Relaxed structures from a DFT study of a vacancy of O at the 180° domain wall on (100) in polar orthorhombic (Pca21) HfO2

They can include metastable forms and reference structures, such as a clean host or a free molecule. Learned potentials proposed many of the starting structures, and made any amorphous part.

The defect with the wall at one place (Hf64O127, charge +2), relaxed in r2SCAN+rVV10:
191
Lattice="5.0433 5.0175 0 -5.0433 5.0175 0 -0.0796 -0.0986 41.7542" pbc="T T T"
Hf 0.084 4.926 0.162
Hf 0.085 9.943 0.162
O -2.802 5.776 0.607
O 2.241 5.776 0.607
O -1.256 3.407 1.257
O -1.256 8.424 1.257
O 1.265 3.593 1.363
O 1.265 8.611 1.363
O -0.486 0.787 1.949
O -0.486 5.805 1.948
Hf -2.421 4.893 2.422
Hf 2.623 4.893 2.422
Hf 0.05 2.569 2.761
Hf 0.05 7.586 2.761
O -3.102 6.627 3.249
O 1.941 6.627 3.249
O -1.191 3.946 3.853
O 3.853 3.947 3.853
O -3.719 3.935 3.985
O 1.324 3.935 3.985
O -0.616 1.596 4.536
O -0.616 6.613 4.536
Hf -2.46 2.569 5.018
Hf 2.583 2.57 5.018
Hf 0.06 4.897 5.365
Hf 0.06 9.914 5.365
O -3.149 5.886 5.898
O 1.894 5.885 5.897
O -1.209 3.537 6.449
O -1.209 8.554 6.45
O 1.315 3.533 6.607
O 1.315 8.551 6.608
O -0.631 0.866 7.155
O -0.631 5.883 7.155
Hf -2.47 4.916 7.627
Hf 2.573 4.916 7.628
Hf 0.043 2.582 7.97
Hf 0.043 7.599 7.971
O -3.166 6.614 8.529
O 1.879 6.615 8.527
O -1.22 3.949 9.063
O 3.824 3.95 9.063
O -3.742 3.959 9.227
O 1.301 3.959 9.225
O -0.648 1.61 9.777
O -0.648 6.626 9.776
Hf -2.483 2.583 10.236
Hf 2.559 2.583 10.236
Hf 0.031 4.913 10.579
Hf 0.033 9.933 10.579
O -3.183 5.911 11.156
O 1.858 5.908 11.15
O -1.234 3.562 11.682
O -1.234 8.581 11.68
O 1.289 3.541 11.845
O 1.29 8.565 11.846
O -0.66 0.886 12.405
O -0.661 5.907 12.402
Hf -2.497 4.932 12.849
Hf 2.544 4.935 12.845
Hf 0.019 2.6 13.195
Hf 0.02 7.624 13.187
O -3.199 6.617 13.798
O 1.85 6.633 13.773
O -1.245 3.956 14.294
O 3.798 3.962 14.296
O 1.276 3.988 14.444
O -3.769 3.991 14.469
O -0.674 6.646 15.034
O -0.669 1.625 15.063
Hf -2.513 2.59 15.462
Hf 2.546 2.61 15.451
Hf 0.01 4.938 15.786
Hf 0.013 9.936 15.823
O 1.807 5.936 16.409
O -3.238 5.97 16.493
O -1.252 3.599 16.902
O -1.238 8.61 16.904
O 1.301 3.564 17
O 1.294 8.573 17.042
O -0.734 5.869 17.727
O -0.656 0.88 17.794
Hf -2.558 4.902 18.1
Hf 2.529 4.944 18.114
Hf 0.09 2.668 18.296
Hf 0.055 7.588 18.4
O 1.935 6.676 18.961
O -3.381 6.572 19.189
O 3.722 3.803 19.503
O -1.274 3.592 19.591
O -3.817 4.046 19.622
O 1.19 4.093 19.57
O -0.255 6.758 20.302
Hf -2.65 2.55 20.745
Hf -2.433 7.526 20.735
Hf -0.132 4.843 21.034
Hf -0.061 9.73 21.096
O 3.261 5.86 21.308
O -2.118 5.662 21.464
O 1.249 3.372 22.048
O -1.294 3.504 22.238
O 1.196 8.41 22.166
O -1.276 8.552 22.251
O 0.599 0.815 22.646
O 0.685 5.815 22.664
Hf -2.592 4.823 23.346
Hf 2.448 4.823 23.328
Hf -0.049 2.498 23.642
Hf -0.038 7.49 23.713
O -1.877 6.54 24.086
O 3.14 6.539 24.071
O -3.856 3.884 24.701
O 1.204 3.888 24.66
O -1.315 3.848 24.837
O 3.721 3.849 24.838
O 0.645 1.498 25.319
O 0.655 6.505 25.347
Hf -2.573 2.511 25.948
Hf 2.456 2.506 25.942
Hf -0.071 4.828 26.293
Hf -0.067 9.856 26.288
O -1.9 5.812 26.726
O 3.146 5.815 26.729
O 1.188 3.454 27.281
O 1.191 8.469 27.291
O -1.331 3.475 27.456
O -1.333 8.493 27.453
O 0.622 0.812 27.971
O 0.616 5.822 27.977
Hf -2.597 4.837 28.558
Hf 2.448 4.836 28.556
Hf -0.081 2.499 28.902
Hf -0.081 7.519 28.898
O 3.127 6.549 29.357
O -1.918 6.551 29.356
O -3.869 3.889 29.906
O 1.175 3.887 29.903
O -1.345 3.875 30.072
O 3.699 3.876 30.071
O 0.605 1.526 30.602
O 0.605 6.545 30.602
Hf -2.613 2.522 31.169
Hf 2.432 2.523 31.168
Hf -0.097 4.854 31.509
Hf -0.097 9.87 31.51
O -1.931 5.828 31.978
O 3.112 5.828 31.979
O 1.161 3.48 32.525
O 1.161 8.497 32.526
O -1.362 3.487 32.69
O -1.361 8.504 32.69
O 0.584 0.822 33.226
O 0.584 5.84 33.226
Hf -2.625 4.856 33.776
Hf 2.418 4.856 33.776
Hf -0.111 2.522 34.118
Hf -0.111 7.539 34.119
O -1.95 6.571 34.599
O 3.093 6.571 34.599
O -3.897 3.903 35.145
O 1.146 3.903 35.144
O -1.373 3.901 35.303
O 3.67 3.901 35.303
O 0.567 1.552 35.856
O 0.567 6.569 35.856
Hf -2.642 2.54 36.381
Hf 2.401 2.54 36.381
Hf -0.122 4.867 36.728
Hf -0.122 9.885 36.728
O -1.965 5.842 37.217
O 3.078 5.842 37.217
O 1.136 3.503 37.767
O 1.136 8.52 37.767
O -1.393 3.491 37.899
O -1.393 8.508 37.899
O 0.52 0.81 38.504
O 0.52 5.827 38.504
Hf -2.633 4.869 38.984
Hf 2.41 4.869 38.984
Hf -0.162 2.544 39.324
Hf -0.162 7.562 39.324
O -2.095 6.649 39.804
O 2.949 6.649 39.804
O -3.85 3.845 40.388
O 1.194 3.845 40.388
O -1.329 4.029 40.495
O 3.715 4.029 40.495
O 0.224 1.662 41.145
O 0.224 6.679 41.145
Hf -2.668 2.512 41.584
Hf 2.375 2.512 41.584

The defect with the wall at one place (Hf64O127, charge +2), relaxed in r2SCAN+rVV10:
191
Lattice="5.0433 5.0175 0 -5.0433 5.0175 0 -0.0796 -0.0986 41.7542" pbc="T T T"
Hf -4.947 4.928 0.181
Hf 0.096 4.928 0.181
O -2.804 5.773 0.619
O 2.24 5.773 0.619
O -1.246 3.401 1.264
O -1.246 8.418 1.264
O 1.273 3.587 1.374
O 1.273 8.605 1.374
O -0.484 0.781 1.956
O -0.484 5.798 1.956
Hf -2.412 4.879 2.442
Hf 2.631 4.879 2.442
Hf 0.059 2.557 2.782
Hf 0.059 7.574 2.782
O -3.096 6.611 3.256
O 1.947 6.611 3.256
O -1.182 3.927 3.863
O 3.862 3.927 3.863
O -3.708 3.914 3.995
O 1.335 3.914 3.995
O -0.606 1.572 4.543
O -0.606 6.589 4.543
Hf -2.451 2.543 5.038
Hf -2.451 7.56 5.038
Hf 0.07 4.873 5.386
Hf 0.07 9.89 5.386
O -3.135 5.854 5.907
O 1.908 5.854 5.906
O -1.195 3.501 6.459
O -1.195 8.519 6.458
O 1.326 3.501 6.617
O 1.326 8.519 6.617
O -0.62 0.83 7.163
O -0.62 5.848 7.163
Hf -2.457 4.873 7.648
Hf 2.587 4.873 7.648
Hf 0.058 2.542 7.991
Hf 0.058 7.56 7.991
O -3.153 6.571 8.536
O 1.89 6.571 8.535
O -1.206 3.903 9.074
O 3.837 3.903 9.074
O -3.726 3.91 9.238
O 1.317 3.91 9.238
O -0.633 1.558 9.784
O -0.633 6.576 9.784
Hf -2.469 2.529 10.258
Hf -2.469 7.547 10.258
Hf 0.047 4.863 10.6
Hf 0.047 9.88 10.6
O 1.879 5.849 11.161
O -3.166 5.851 11.162
O -1.217 3.499 11.692
O -1.217 8.517 11.692
O 1.305 3.487 11.859
O 1.304 8.505 11.858
O -0.645 0.822 12.408
O -0.646 5.84 12.408
Hf -2.48 4.866 12.868
Hf 2.564 4.866 12.868
Hf 0.036 2.533 13.21
Hf 0.035 7.553 13.211
O -3.179 6.556 13.789
O 1.864 6.56 13.783
O -1.23 3.887 14.312
O 3.814 3.888 14.312
O -3.75 3.91 14.478
O 1.293 3.904 14.478
O -0.654 1.549 15.039
O -0.655 6.562 15.039
Hf -2.493 2.518 15.477
Hf -2.492 7.537 15.481
Hf 0.026 4.845 15.821
Hf 0.025 9.871 15.826
O 1.856 5.837 16.406
O -3.19 5.851 16.431
O -1.239 3.493 16.929
O -1.24 8.518 16.924
O 1.284 3.463 17.095
O 1.278 8.483 17.078
O -0.661 0.805 17.703
O -0.661 5.826 17.687
Hf -2.491 4.844 18.093
Hf 2.535 4.864 18.093
Hf 0.019 7.546 18.416
Hf 0.026 2.534 18.454
O 1.809 6.555 19.03
O -3.204 6.507 19.118
O 3.786 3.833 19.534
O -1.228 3.865 19.536
O -3.752 3.903 19.644
O 1.301 3.89 19.659
O -0.599 1.593 20.411
O -0.73 6.597 20.456
Hf -2.48 2.525 20.728
Hf 2.478 2.526 20.752
Hf 0.037 9.793 20.936
Hf 0.14 4.901 21.031
O 2.118 5.723 21.453
O -3.44 5.88 21.846
O 1.225 3.365 22.243
O -1.312 3.767 22.155
O 1.211 8.349 22.195
O 3.772 3.825 22.252
O 0.24 5.697 22.985
Hf -2.573 4.854 23.387
Hf 2.321 4.935 23.36
Hf -0.088 2.738 23.715
Hf -0.112 7.574 23.663
O 3.213 6.633 23.931
O -1.996 6.665 24.052
O -3.854 3.987 24.691
O 1.176 3.989 24.807
O -1.313 3.909 24.877
O 3.7 3.909 24.866
O 0.628 1.522 25.175
O 0.655 6.636 25.377
Hf 2.447 2.586 25.944
Hf -2.612 2.588 25.977
Hf -0.057 4.944 26.342
Hf -0.083 9.923 26.272
O -1.904 5.887 26.72
O 3.134 5.895 26.699
O 1.181 3.513 27.318
O 1.187 8.552 27.3
O -1.339 3.561 27.471
O -1.331 8.574 27.461
O 0.619 0.903 27.93
O 0.636 5.907 27.998
Hf -2.605 4.912 28.569
Hf 2.454 4.893 28.578
Hf -0.081 2.575 28.914
Hf -0.085 7.598 28.922
O -1.916 6.621 29.357
O 3.13 6.611 29.355
O -3.871 3.961 29.911
O 1.178 3.959 29.921
O -1.347 3.939 30.079
O 3.699 3.938 30.083
O 0.61 1.581 30.595
O 0.6 6.612 30.612
Hf -2.609 2.579 31.183
Hf 2.434 2.577 31.188
Hf -0.094 4.912 31.527
Hf 4.95 4.914 31.531
O -1.931 5.88 31.984
O 3.114 5.883 31.983
O 1.163 3.527 32.535
O 1.165 8.547 32.533
O -1.356 3.539 32.697
O -1.356 8.557 32.698
O 0.591 0.873 33.23
O 0.59 5.888 33.233
Hf -2.62 4.896 33.795
Hf 2.421 4.897 33.795
Hf -0.108 2.567 34.138
Hf -0.108 7.582 34.138
O -1.945 6.612 34.604
O 3.098 6.611 34.604
O -3.891 3.941 35.153
O 1.152 3.941 35.154
O -1.369 3.937 35.312
O 3.674 3.937 35.312
O 0.571 1.584 35.86
O 0.57 6.602 35.861
Hf -2.636 2.569 36.4
Hf 2.408 2.569 36.4
Hf -0.115 4.899 36.748
Hf 4.928 4.899 36.748
O -1.961 5.867 37.224
O 3.082 5.867 37.224
O 1.142 3.524 37.775
O 1.142 8.542 37.775
O -1.384 3.514 37.907
O -1.384 8.532 37.907
O 0.529 0.831 38.511
O 0.529 5.848 38.512
Hf -2.626 4.882 39.004
Hf 2.418 4.882 39.004
Hf -0.157 2.561 39.343
Hf -0.157 7.579 39.343
O -2.087 6.662 39.812
O 2.956 6.662 39.812
O -3.838 3.85 40.396
O 1.205 3.85 40.397
O -1.319 4.042 40.504
O 3.725 4.042 40.504
O 0.23 1.664 41.151
O 0.23 6.682 41.151
Hf -2.663 2.51 41.604
Hf 2.381 2.51 41.604

The defect with the wall at one place (Hf64O127, charge +2), relaxed in r2SCAN+rVV10:
191
Lattice="5.0433 5.0175 0 -5.0433 5.0175 0 -0.0796 -0.0986 41.7542" pbc="T T T"
Hf -4.941 4.933 0.159
Hf 0.102 4.933 0.159
O -2.783 5.785 0.608
O 2.26 5.785 0.608
O -1.231 3.41 1.254
O -1.231 8.428 1.254
O 1.289 3.599 1.361
O 1.289 8.617 1.361
O -0.461 0.792 1.948
O -0.461 5.809 1.948
Hf -2.39 4.893 2.42
Hf 2.654 4.893 2.42
Hf 0.083 2.57 2.76
Hf 0.083 7.587 2.76
O -3.068 6.627 3.249
O 1.976 6.627 3.249
O -1.152 3.945 3.85
O 3.892 3.946 3.85
O -3.678 3.933 3.982
O 1.365 3.933 3.981
O -0.572 1.592 4.535
O -0.573 6.61 4.535
Hf -2.415 2.565 5.015
Hf -2.415 7.582 5.015
Hf -4.935 4.893 5.363
Hf 0.109 4.893 5.362
O -3.095 5.877 5.898
O 1.948 5.877 5.897
O -1.153 3.526 6.446
O -1.153 8.543 6.447
O 1.371 3.524 6.601
O 1.371 8.543 6.603
O -0.572 0.855 7.154
O -0.572 5.873 7.154
Hf -2.408 4.901 7.625
Hf 2.635 4.901 7.624
Hf 0.109 2.569 7.966
Hf 0.109 7.586 7.968
O -3.097 6.6 8.527
O 1.947 6.601 8.525
O -1.148 3.934 9.058
O 3.895 3.936 9.062
O -3.668 3.942 9.223
O 1.375 3.943 9.218
O -0.571 1.592 9.774
O -0.572 6.61 9.774
Hf -2.405 2.564 10.232
Hf -2.407 7.582 10.232
Hf -4.93 4.899 10.576
Hf 0.113 4.897 10.574
O 1.946 5.885 11.149
O -3.097 5.888 11.152
O -1.144 3.537 11.672
O -1.146 8.554 11.683
O 1.378 3.518 11.834
O 1.38 8.544 11.843
O -0.569 0.857 12.401
O -0.567 5.882 12.397
Hf -2.4 4.903 12.842
Hf 2.637 4.906 12.842
Hf 0.117 2.57 13.185
Hf 0.116 7.6 13.184
O -3.095 6.589 13.786
O 1.948 6.604 13.772
O -1.141 3.925 14.277
O 3.899 3.94 14.313
O 1.384 3.951 14.43
O -3.667 3.954 14.478
O -0.572 6.624 15.014
O -0.55 1.589 15.053
Hf -2.396 7.583 15.441
Hf -2.402 2.561 15.461
Hf -4.923 4.881 15.833
Hf 0.121 4.918 15.763
O 1.943 5.904 16.401
O -3.115 5.909 16.465
O -1.135 3.566 16.863
O 1.414 3.552 16.986
O -1.132 8.538 16.951
O 1.395 8.538 17.097
O -0.597 0.864 17.741
O -0.568 5.829 17.654
Hf -2.393 4.865 18.11
Hf 2.628 4.919 18.107
Hf 0.208 2.613 18.251
Hf 0.108 7.567 18.436
O 1.945 6.571 19.045
O -3.258 6.51 19.064
O -1.12 3.545 19.551
O 1.358 3.906 19.615
O 3.897 3.966 19.597
O -3.668 3.898 19.695
O -0.679 6.522 20.177
Hf -2.469 7.536 20.739
Hf -2.558 2.56 20.815
Hf 0.067 4.838 21.058
Hf 0.113 9.716 21.165
O -3.177 5.824 21.597
O 1.867 5.818 21.556
O -1.232 3.509 22.103
O 1.307 3.477 22.231
O -1.2 8.464 22.178
O 1.285 8.484 22.276
O -0.704 0.954 22.531
O -0.591 5.808 22.83
Hf 2.549 4.845 23.354
Hf -2.437 4.886 23.397
Hf 0.055 2.541 23.696
Hf 0.04 7.505 23.769
O -3.114 6.615 24.143
O 1.933 6.598 24.142
O -1.204 3.88 24.734
O 3.83 3.913 24.72
O -3.735 3.919 24.832
O 1.295 3.927 24.82
O -0.525 1.556 25.408
O -0.538 6.609 25.512
Hf -2.47 2.523 25.974
Hf 2.558 2.535 25.988
Hf -4.948 4.837 26.308
Hf 0.103 4.836 26.323
O -2.853 5.703 26.648
O 2.206 5.695 26.649
O 1.206 3.29 27.395
O -1.305 3.614 27.384
O 1.212 8.306 27.394
O -1.309 8.633 27.389
O 0.189 0.702 28.123
O 0.215 5.709 28.14
Hf -2.686 4.856 28.578
Hf 2.365 4.862 28.585
Hf -0.146 2.535 28.921
Hf -0.143 7.55 28.914
O -2.102 6.641 29.277
O 2.94 6.647 29.285
O -3.92 3.954 29.955
O 1.127 3.951 29.959
O -1.398 3.901 30.059
O 3.647 3.898 30.061
O 0.501 1.598 30.638
O 0.498 6.62 30.641
Hf -2.676 2.561 31.172
Hf 2.37 2.559 31.17
Hf -0.145 4.883 31.514
Hf 4.897 4.881 31.515
O -2.003 5.846 31.949
O 3.04 5.847 31.949
O 1.119 3.503 32.547
O 1.118 8.522 32.548
O -1.403 3.516 32.684
O -1.403 8.533 32.684
O 0.532 0.841 33.233
O 0.532 5.858 33.233
Hf -2.663 4.883 33.775
Hf 2.38 4.882 33.775
Hf -0.142 2.552 34.12
Hf -0.142 7.57 34.121
O -1.986 6.6 34.587
O 3.057 6.6 34.587
O -3.92 3.93 35.152
O 1.123 3.93 35.153
O -1.397 3.928 35.3
O 3.646 3.927 35.3
O 0.541 1.579 35.855
O 0.541 6.596 35.855
Hf -2.659 2.559 36.38
Hf 2.384 2.559 36.38
Hf -0.134 4.886 36.728
Hf 4.909 4.887 36.727
O -1.979 5.86 37.211
O 3.064 5.86 37.211
O 1.129 3.519 37.769
O 1.129 8.537 37.769
O -1.398 3.506 37.896
O -1.398 8.524 37.897
O 0.517 0.824 38.501
O 0.517 5.841 38.501
Hf -2.633 4.883 38.982
Hf 2.41 4.883 38.982
Hf -0.159 2.56 39.323
Hf -0.159 7.577 39.322
O -2.088 6.66 39.8
O 2.955 6.66 39.8
O -3.838 3.854 40.388
O 1.205 3.854 40.388
O -1.319 4.041 40.493
O 3.724 4.041 40.493
O 0.235 1.669 41.14
O 0.235 6.686 41.14
Hf -2.651 2.52 41.582
Hf 2.392 2.52 41.582
